Relaxed structures: I41/amd Sn(101) on Cmcm NbB(001)

3 cells of Sn(101) on 4 of NbB(001), with [10-1] along [100]; the film is strained by −0.3% and −1.0% in the plane and +0.9% along its normal. The learned potential PET-MAD placed the film on the substrate, for up to three pairs of terminations. DFT then relaxed up to 6 Å on each side of the interface, with the rest of the substrate held and the rest of the film rigid, and the same atoms of each slab alone.

The interface (B32Nb32Sn30), relaxed in r2SCAN+rVV10:
94
Lattice="6.5845 0 0 3.2922 8.7249 0 0 0 38.4" pbc="T T F"
Nb 3.293 1.194 6.747
Nb 6.585 1.194 6.747
Nb 4.939 5.556 6.747
Nb 8.231 5.556 6.747
B 3.293 3.954 6.828
B 6.585 3.954 6.828
B 4.939 8.316 6.828
B 8.231 8.316 6.828
B 1.645 0.54 8.324
B 4.938 0.54 8.324
Nb 1.647 3.082 8.253
Nb 4.939 3.082 8.253
B 3.292 4.902 8.324
B 6.584 4.902 8.324
Nb 3.293 7.444 8.253
Nb 6.585 7.444 8.253
Nb 3.292 1.273 9.875
Nb 6.584 1.273 9.875
B 3.292 3.857 9.893
B 6.584 3.857 9.893
Nb 4.938 5.636 9.875
Nb 8.23 5.636 9.875
B 4.938 8.219 9.893
B 8.23 8.219 9.893
B 1.646 0.513 11.467
B 4.938 0.513 11.467
Nb 1.646 3.094 11.467
Nb 4.938 3.094 11.467
B 3.292 4.875 11.467
B 6.584 4.875 11.467
Nb 3.292 7.457 11.467
Nb 6.584 7.457 11.467
Nb 3.293 1.271 13.046
Nb 6.585 1.271 13.046
B 3.293 3.856 13.043
B 6.584 3.855 13.043
B 4.94 8.217 13.04
B 8.232 8.218 13.04
Nb 4.938 5.634 13.053
Nb 8.23 5.633 13.054
B 1.644 0.515 14.603
B 4.937 0.515 14.602
Nb 1.643 3.111 14.632
Nb 4.935 3.113 14.634
B 3.29 4.881 14.62
B 6.581 4.879 14.62
Nb 3.29 7.467 14.634
Nb 6.582 7.467 14.634
Nb 3.289 1.289 16.214
Nb 6.582 1.288 16.214
B 3.29 3.829 16.207
B 6.582 3.823 16.208
Nb 8.227 5.649 16.242
Nb 4.936 5.653 16.236
B 4.934 8.2 16.193
B 8.224 8.196 16.193
B 1.638 0.528 17.621
B 4.929 0.526 17.613
B 3.287 4.856 17.674
B 6.58 4.851 17.669
Nb 1.648 3.113 17.804
Nb 4.933 3.125 17.816
Nb 3.286 7.523 17.793
Nb 6.57 7.526 17.802
Sn 8.213 5.597 19.439
Sn 4.917 5.607 19.456
Sn 1.646 0.044 19.988
Sn 4.969 0.057 19.953
Sn 6.576 2.671 20.128
Sn 3.263 2.696 20.186
Sn 4.25 5.729 22.568
Sn 7.522 8.509 22.816
Sn 6.955 2.805 22.944
Sn 4.035 2.783 23.006
Sn 4.566 8.637 23.107
Sn 7.892 5.602 23.214
Sn 2.345 2.751 25.402
Sn 5.637 5.659 25.402
Sn 8.93 8.567 25.402
Sn 6.001 2.75 26.103
Sn 2.708 5.658 26.103
Sn 6.001 8.567 26.103
Sn 3.828 2.75 28.243
Sn 7.12 5.658 28.243
Sn 3.828 8.566 28.243
Sn 7.474 2.752 28.92
Sn 4.182 5.66 28.92
Sn 7.474 8.568 28.92
Sn 5.217 2.753 30.992
Sn 8.509 5.661 30.992
Sn 5.217 8.57 30.992
Sn 2.312 2.753 31.627
Sn 5.604 5.662 31.627
Sn 8.896 8.57 31.627

The strained slab of I41/amd Sn(101) alone (Sn30), relaxed in r2SCAN+rVV10:
30
Lattice="6.5845 0 0 3.2922 8.7249 0 0 0 25.6" pbc="T T F"
Sn 5.795 2.842 7.094
Sn 2.503 5.751 7.094
Sn 5.795 8.659 7.094
Sn 2.889 2.846 7.549
Sn 6.181 5.754 7.549
Sn 9.473 8.663 7.549
Sn 7.389 2.809 9.681
Sn 4.097 5.718 9.681
Sn 7.389 8.626 9.681
Sn 4.41 2.805 10.299
Sn 7.703 5.713 10.299
Sn 4.41 8.622 10.299
Sn 2.266 2.804 12.445
Sn 5.558 5.712 12.445
Sn 8.85 8.62 12.445
Sn 5.921 2.804 13.147
Sn 2.629 5.712 13.147
Sn 5.921 8.62 13.147
Sn 3.748 2.803 15.286
Sn 7.04 5.712 15.286
Sn 3.748 8.62 15.286
Sn 7.394 2.805 15.964
Sn 4.102 5.713 15.964
Sn 7.394 8.622 15.964
Sn 5.138 2.807 18.036
Sn 8.43 5.715 18.036
Sn 5.138 8.623 18.036
Sn 2.232 2.807 18.671
Sn 5.524 5.715 18.671
Sn 8.817 8.623 18.671
